Relaxed structures: F-43m ZnS(110) on Cmce P(010)

3 cells of ZnS(110) on 4 of P(010), with [1-1-2] along [100]; the film is strained by −0.1% and −3.6% in the plane and +1.4% along its normal. The learned potential PET-MAD placed the film on the substrate, for up to three pairs of terminations. DFT then relaxed up to 6 Å on each side of the interface, with the rest of the substrate held and the rest of the film rigid, and the same atoms of each slab alone.

The interface (80 P, 30 S and 30 Zn atoms), relaxed in r2SCAN+rVV10:
140
Lattice="6.5743 0 0 0 8.9673 0 0 0 57.6" pbc="T T F"
P 3.279 0.436 6.739
P 6.566 0.436 6.739
P 1.636 1.893 6.746
P 4.923 1.893 6.746
P 3.279 4.92 6.739
P 6.566 4.92 6.739
P 1.636 6.376 6.746
P 4.923 6.376 6.746
P 1.636 2.674 8.836
P 4.923 2.674 8.836
P 3.278 4.137 8.831
P 6.565 4.137 8.831
P 1.636 7.158 8.836
P 4.923 7.158 8.836
P 3.278 8.621 8.831
P 6.565 8.621 8.831
P 1.644 0.387 12.051
P 4.931 0.387 12.051
P 0 1.855 12.051
P 3.287 1.855 12.051
P 1.644 4.871 12.051
P 4.931 4.871 12.051
P 0 6.339 12.051
P 3.287 6.339 12.051
P 0 2.629 14.162
P 3.287 2.629 14.162
P 1.644 4.097 14.162
P 4.931 4.097 14.162
P 0 7.112 14.162
P 3.287 7.112 14.162
P 1.644 8.58 14.162
P 4.931 8.58 14.162
P 0 0.387 17.381
P 3.287 0.387 17.381
P 1.644 1.855 17.381
P 4.931 1.855 17.381
P 0 4.871 17.381
P 3.287 4.871 17.381
P 1.644 6.339 17.381
P 4.931 6.339 17.381
P 1.644 2.629 19.492
P 4.931 2.629 19.492
P 0 4.097 19.492
P 3.287 4.097 19.492
P 1.644 7.112 19.492
P 4.931 7.112 19.492
P 0 8.58 19.492
P 3.287 8.58 19.492
P 1.644 0.387 22.71
P 4.931 0.387 22.71
P 0 1.855 22.71
P 3.287 1.855 22.71
P 1.644 4.871 22.71
P 4.931 4.871 22.71
P 0 6.339 22.71
P 3.287 6.339 22.71
P 0 2.629 24.821
P 3.287 2.629 24.821
P 1.644 4.097 24.821
P 4.931 4.097 24.821
P 0 7.112 24.821
P 3.287 7.112 24.821
P 1.644 8.58 24.821
P 4.931 8.58 24.821
P 3.297 0.303 28.031
P 6.572 0.302 27.997
P 1.65 1.77 28.002
P 4.932 1.785 28.032
P 0.005 4.787 28.003
P 4.928 6.248 28.031
P 1.654 6.262 28.007
P 3.289 4.775 28.051
P 1.627 2.528 30.122
P 0.016 4.026 30.121
P 1.642 7.019 30.127
P 4.937 7.043 30.144
P 0.006 8.51 30.113
P 4.954 2.547 30.161
P 3.28 3.991 30.172
P 3.283 8.499 30.151
S 3.075 1.959 33.28
S 5.258 4.943 33.289
S 0.875 7.947 33.307
Zn 1.066 1.147 33.805
Zn 3.246 4.126 33.793
Zn 5.439 7.104 33.799
Zn 4.049 1.331 35.264
Zn 6.231 4.318 35.271
Zn 1.859 7.302 35.282
S 6.259 2.021 35.366
S 1.871 5.006 35.361
S 4.068 7.999 35.36
S 2.992 2.009 37.247
Zn 0.784 1.32 37.288
Zn 2.972 4.308 37.285
S 5.178 5 37.251
Zn 5.164 7.299 37.286
S 0.797 7.989 37.253
Zn 4.057 1.323 39.191
S 6.26 2.019 39.19
Zn 6.249 4.313 39.191
S 1.877 5.008 39.19
Zn 1.866 7.302 39.191
S 4.068 7.997 39.19
Zn 0.77 1.323 41.117
S 2.972 2.019 41.116
Zn 2.961 4.313 41.117
S 5.164 5.008 41.116
Zn 5.153 7.302 41.117
S 0.781 7.997 41.116
Zn 4.057 1.323 43.042
S 6.26 2.019 43.041
Zn 6.249 4.313 43.042
S 1.877 5.008 43.041
Zn 1.866 7.302 43.042
S 4.068 7.997 43.041
Zn 0.77 1.323 44.968
S 2.972 2.019 44.967
Zn 2.961 4.313 44.968
S 5.164 5.008 44.967
Zn 5.153 7.302 44.968
S 0.781 7.997 44.967
Zn 4.071 1.321 46.861
S 6.278 2.012 46.914
Zn 6.262 4.31 46.861
S 1.896 5.001 46.914
Zn 1.879 7.299 46.861
S 4.087 7.99 46.914
S 2.971 2.023 48.783
S 5.162 5.012 48.783
S 0.78 8.001 48.783
Zn 0.759 1.33 48.904
Zn 2.951 4.319 48.904
Zn 5.142 7.308 48.904
Zn 4.38 1.119 50.297
Zn 6.571 4.108 50.297
Zn 2.188 7.097 50.297
S 6.353 1.971 50.885
S 1.97 4.96 50.885
S 4.162 7.949 50.885

The strained slab of F-43m ZnS(110) alone (30 S and 30 Zn atoms), relaxed in r2SCAN+rVV10:
60
Lattice="6.5743 0 0 0 8.9673 0 0 0 30.72" pbc="T T F"
S 3.067 1.97 6.554
S 5.26 4.959 6.554
S 0.874 7.949 6.552
Zn 1.095 1.117 7.139
Zn 3.288 4.105 7.143
Zn 5.477 7.094 7.141
Zn 4.047 1.327 8.536
Zn 6.239 4.317 8.536
Zn 1.855 7.306 8.536
S 6.259 2.022 8.658
S 1.876 5.01 8.658
S 4.067 7.998 8.658
S 2.992 2.011 10.528
S 5.183 4.999 10.527
S 0.8 7.99 10.528
Zn 0.784 1.319 10.578
Zn 2.976 4.308 10.579
Zn 5.168 7.297 10.578
Zn 4.055 1.324 12.473
S 6.257 2.019 12.473
Zn 6.246 4.313 12.473
S 1.874 5.008 12.473
Zn 1.863 7.302 12.473
S 4.066 7.997 12.473
Zn 0.767 1.324 14.399
S 2.97 2.019 14.398
Zn 2.959 4.313 14.399
S 5.161 5.008 14.398
Zn 5.15 7.302 14.399
S 0.778 7.997 14.398
Zn 4.055 1.324 16.325
S 6.257 2.019 16.324
Zn 6.246 4.313 16.325
S 1.874 5.008 16.324
Zn 1.863 7.302 16.325
S 4.066 7.997 16.324
S 2.97 2.019 18.25
S 5.161 5.008 18.25
S 0.778 7.997 18.25
Zn 0.767 1.324 18.25
Zn 2.959 4.313 18.25
Zn 5.15 7.302 18.25
Zn 4.069 1.321 20.143
Zn 6.26 4.31 20.143
Zn 1.877 7.299 20.143
S 6.276 2.012 20.197
S 1.893 5.002 20.197
S 4.085 7.991 20.197
S 2.969 2.024 22.066
S 5.16 5.013 22.066
S 0.777 8.002 22.066
Zn 0.757 1.33 22.187
Zn 2.948 4.319 22.187
Zn 5.14 7.309 22.187
Zn 4.377 1.119 23.58
Zn 6.569 4.108 23.58
Zn 2.186 7.097 23.58
S 6.351 1.971 24.168
S 1.968 4.96 24.168
S 4.159 7.949 24.168
